Relaxed structures from a DFT study of SiH3(NiPr2) adsorbed on fluorinated β-Ga2O3(010), with 2.9 terminal F and 8.7 bridging F per nm²

They can include metastable forms and reference structures, such as a clean host or a free molecule. Learned potentials proposed many of the starting structures, and made any amorphous part.

A slab (C6F32Ga48H17NO56Si), relaxed in r2SCAN+rVV10 with the first 48 atoms held:
161
Lattice="11.595 0 0 -2.9132 11.8541 0 0 0 31" pbc="T T F"
F 0.421 1.846 5.002
F 6.207 1.847 5.006
F 2.45 10.017 5.001
F 8.243 10.016 5
F 1.438 5.93 5.186
F 7.235 5.929 5.186
F 4.337 5.929 5.371
F 10.134 5.93 5.371
Ga 0.072 5.023 6.224
Ga 5.868 5.022 6.224
Ga 2.802 6.839 6.224
Ga 8.6 6.838 6.224
F 1.545 0.019 6.572
F 7.342 0.02 6.572
Ga 1.179 1.976 6.566
Ga 6.975 1.976 6.567
O 1.456 3.825 6.609
F 4.438 3.794 6.647
O 7.253 3.825 6.608
F 10.237 3.793 6.646
O 1.418 8.035 6.608
O 7.216 8.034 6.609
F -1.565 8.067 6.646
F 4.232 8.066 6.645
Ga 1.692 9.885 6.566
Ga 7.489 9.884 6.566
F 1.327 11.842 6.574
F 7.125 11.844 6.573
O 0.003 5.939 7.832
O 2.871 5.923 7.832
O 5.801 5.938 7.832
O 8.669 5.922 7.832
O 2.711 2.022 7.922
O 8.508 2.022 7.923
Ga 2.882 4.02 7.894
Ga 8.68 4.019 7.893
Ga -0.009 7.841 7.893
Ga 5.79 7.84 7.894
O 0.161 9.838 7.921
O 5.959 9.839 7.92
Ga 4.268 1.071 8.055
Ga 10.066 1.071 8.054
O 0.104 1.823 8.086
O 5.9 1.823 8.087
O 2.77 10.037 8.085
O 8.567 10.038 8.085
Ga -1.396 10.79 8.053
Ga 4.402 10.79 8.053
Ga 5.761 4.847 9.322
Ga -0.032 4.851 9.324
Ga 2.906 7.015 9.315
Ga 8.71 7.008 9.323
O 4.154 3.973 9.385
O 9.956 3.97 9.377
O -1.284 7.893 9.375
O 4.514 7.891 9.372
O 7.335 3.846 9.471
O 1.54 3.852 9.475
O 1.335 8.018 9.466
O 7.133 8.005 9.468
O 4.267 0.072 9.604
O 10.065 0.059 9.586
Ga 1.346 1.864 9.561
Ga 7.133 1.857 9.562
Ga 1.527 10.013 9.562
Ga 7.329 10 9.558
O -1.397 11.804 9.583
O 4.411 11.8 9.584
Ga 2.987 4.084 10.913
Ga 8.785 4.073 10.894
O 0.055 5.874 10.865
O 5.855 5.858 10.871
O 2.809 5.998 10.855
O 8.602 5.983 10.862
Ga -0.11 7.794 10.894
Ga 5.691 7.775 10.885
O 2.792 2.088 10.984
O 8.591 2.086 10.983
O 0.08 9.792 10.977
O 5.887 9.77 10.977
Ga 10.165 1.083 11.123
O 0.171 1.972 11.081
O 5.966 1.96 11.083
O 2.698 9.907 11.08
O 8.502 9.884 11.073
Ga -1.496 10.778 11.12
Ga 4.312 10.768 11.117
Ga 4.359 1.075 11.172
O 4.184 4.127 12.427
O 10.009 4.123 12.392
Ga 5.831 4.839 12.399
Ga 0.052 4.869 12.4
Ga 2.81 7.048 12.363
Ga 8.612 6.988 12.396
O -1.359 7.75 12.368
O 4.461 7.76 12.356
O 1.606 3.924 12.546
O 7.402 3.906 12.537
O 7.058 7.938 12.531
O 1.234 7.969 12.495
O 1.449 0.007 12.61
Ga 1.459 1.911 12.552
Ga 7.252 1.896 12.551
Ga 7.228 9.937 12.551
Ga 1.422 9.968 12.568
O 4.372 11.849 12.606
O 7.224 11.84 12.607
O 4.344 0.011 12.689
O 2.867 2.094 13.816
F 5.721 2.118 13.789
O 8.676 2.095 13.841
F -0.111 2.152 13.818
O -0.004 9.748 13.841
F 2.991 9.679 13.783
O 5.81 9.733 13.846
F 8.776 9.716 13.812
Ga 3.067 3.97 13.948
Ga 8.904 3.954 13.889
F 0.065 5.944 13.888
F 5.878 5.918 13.889
F 8.578 5.924 13.888
F 2.757 6.06 13.864
Ga -0.272 7.904 13.877
Ga 5.535 7.885 13.875
Ga 10.075 0.907 14.206
Ga -1.386 10.948 14.215
Ga 4.433 10.923 14.206
Ga 4.253 0.947 14.325
F 0.003 0.006 15.081
F 3 11.795 15.09
F -0.066 11.826 15.285
F 5.85 11.832 15.251
H 3.345 4.277 15.414
F 9.46 4.083 15.544
F 4.893 7.733 15.496
F -0.978 7.769 15.471
H 6.236 3.567 15.88
F 4.486 1.869 16.13
H 7.581 1.564 16.627
Si 5.428 2.996 16.969
H 4.421 3.891 17.552
H 5.302 11.271 17.648
H 3.539 11.445 17.593
C 7.536 1.465 17.718
H 9.684 1.449 17.915
H 8.972 3.068 17.961
C 4.455 11.837 18.038
N 6.36 2.254 18.145
C 8.835 2.034 18.277
H 4.415 11.661 19.115
H 4.614 0.593 19.401
H 8.852 1.99 19.369
H 3.856 2.192 19.371
C 6.015 2.239 19.582
C 4.653 1.597 19.826
H 5.349 4.296 19.772
H 7.086 4.071 20.015
H 6.77 1.615 20.066
C 6.104 3.632 20.197
H 4.443 1.531 20.896
H 5.937 3.586 21.275

A slab (C6F32Ga48H17NO56Si), relaxed in r2SCAN+rVV10 with the first 48 atoms held:
161
Lattice="11.595 0 0 -2.9132 11.8541 0 0 0 31" pbc="T T F"
F 0.421 1.846 5.002
F 6.207 1.847 5.006
F 2.45 10.017 5.001
F 8.243 10.016 5
F 1.438 5.93 5.186
F 7.235 5.929 5.186
F 4.337 5.929 5.371
F 10.134 5.93 5.371
Ga 0.072 5.023 6.224
Ga 5.868 5.022 6.224
Ga 2.802 6.839 6.224
Ga 8.6 6.838 6.224
F 1.545 0.019 6.572
F 7.342 0.02 6.572
Ga 1.179 1.976 6.566
Ga 6.975 1.976 6.567
O 1.456 3.825 6.609
F 4.438 3.794 6.647
O 7.253 3.825 6.608
F 10.237 3.793 6.646
O 1.418 8.035 6.608
O 7.216 8.034 6.609
F -1.565 8.067 6.646
F 4.232 8.066 6.645
Ga 1.692 9.885 6.566
Ga 7.489 9.884 6.566
F 1.327 11.842 6.574
F 7.125 11.844 6.573
O 0.003 5.939 7.832
O 2.871 5.923 7.832
O 5.801 5.938 7.832
O 8.669 5.922 7.832
O 2.711 2.022 7.922
O 8.508 2.022 7.923
Ga 2.882 4.02 7.894
Ga 8.68 4.019 7.893
Ga -0.009 7.841 7.893
Ga 5.79 7.84 7.894
O 0.161 9.838 7.921
O 5.959 9.839 7.92
Ga 4.268 1.071 8.055
Ga 10.066 1.071 8.054
O 0.104 1.823 8.086
O 5.9 1.823 8.087
O 2.77 10.037 8.085
O 8.567 10.038 8.085
Ga -1.396 10.79 8.053
Ga 4.402 10.79 8.053
Ga 5.761 4.842 9.316
Ga -0.04 4.853 9.325
Ga 2.907 7.015 9.317
Ga 8.711 7.014 9.316
O 4.153 3.968 9.377
O 9.956 3.964 9.375
O -1.281 7.898 9.373
O 4.513 7.895 9.373
O 7.329 3.837 9.471
O 1.536 3.857 9.467
O 1.344 8.029 9.477
O 7.131 8.006 9.462
Ga 7.323 9.998 9.549
O 4.261 0.077 9.606
O 10.063 0.051 9.578
Ga 7.135 1.846 9.571
Ga 1.343 1.863 9.559
Ga 1.539 10.023 9.572
O -1.396 11.805 9.58
O 4.412 11.786 9.602
O 8.618 5.974 10.841
Ga 2.973 4.082 10.892
Ga 8.78 4.057 10.894
O 0.075 5.893 10.856
O 5.847 5.856 10.865
O 2.821 6.003 10.864
Ga -0.103 7.806 10.891
Ga 5.692 7.771 10.881
O 2.776 2.087 10.987
O 8.584 2.07 10.987
O 0.082 9.791 10.989
O 5.882 9.77 10.993
Ga 10.156 1.075 11.114
O 5.982 1.913 11.097
O 0.156 1.971 11.066
O 2.689 9.943 11.113
O 8.513 9.871 11.054
Ga -1.492 10.785 11.115
Ga 4.348 1.084 11.179
Ga 4.312 10.789 11.165
O 4.216 4.085 12.37
O 10.028 4.142 12.372
Ga 5.857 4.808 12.376
Ga 0.06 4.899 12.397
Ga 2.82 7.039 12.379
Ga 8.645 6.963 12.38
O -1.33 7.738 12.373
O 4.457 7.785 12.373
Ga 1.419 1.91 12.548
O 1.605 3.935 12.508
O 7.437 3.914 12.507
O 7.075 7.892 12.477
O 1.273 7.991 12.548
Ga 7.256 9.921 12.519
O 1.393 0 12.609
Ga 7.227 1.877 12.603
Ga 1.403 10.017 12.59
O 7.187 11.827 12.588
O 4.257 0.054 12.703
O 4.361 11.803 12.724
F -0.113 2.144 13.796
O 8.684 2.12 13.832
F 5.756 2.15 13.779
F 2.815 5.936 13.839
Ga 5.607 7.817 13.843
F 8.773 9.646 13.791
O 2.789 2.136 13.854
Ga 3.104 3.97 13.868
Ga 8.943 3.963 13.877
F 5.886 5.888 13.877
F 8.578 5.925 13.889
F 0.113 5.965 13.894
Ga -0.253 7.928 13.892
O 5.955 9.651 13.889
O -0.01 9.778 13.868
F 2.947 9.855 13.866
Ga 10.047 0.916 14.188
Ga -1.483 10.916 14.211
Ga 4.583 10.779 14.269
Ga 4.1 0.958 14.378
F 8.489 11.798 15.058
F 8.714 0.023 15.251
F 2.415 0.031 15.37
F 4.805 7.744 15.409
F -1.05 7.785 15.447
F 3.739 4.145 15.49
F 9.646 4.109 15.471
H 4.93 0.541 15.578
H 2.14 7.63 15.752
F 3.881 10.478 16.076
H 2.107 5.961 16.334
C 1.94 6.998 16.624
H 0.791 9.902 16.638
H 0.892 7.11 16.91
H 3.911 7.207 17.386
H 5.357 9.21 17.615
H 1.44 11.225 17.617
Si 4.043 9.859 17.667
C 0.859 10.299 17.652
C 2.896 7.372 17.751
H -0.148 10.562 17.982
N 2.806 8.814 18.086
H 3.983 11.13 18.405
H 0.847 8.404 18.609
C 1.492 9.284 18.592
H 2.839 5.449 18.708
C 2.692 6.495 18.98
H 1.683 6.59 19.388
H 3.407 6.753 19.763
C 1.6 9.812 20.018
H 2.216 10.713 20.057
H 0.611 10.069 20.402
H 2.045 9.064 20.675
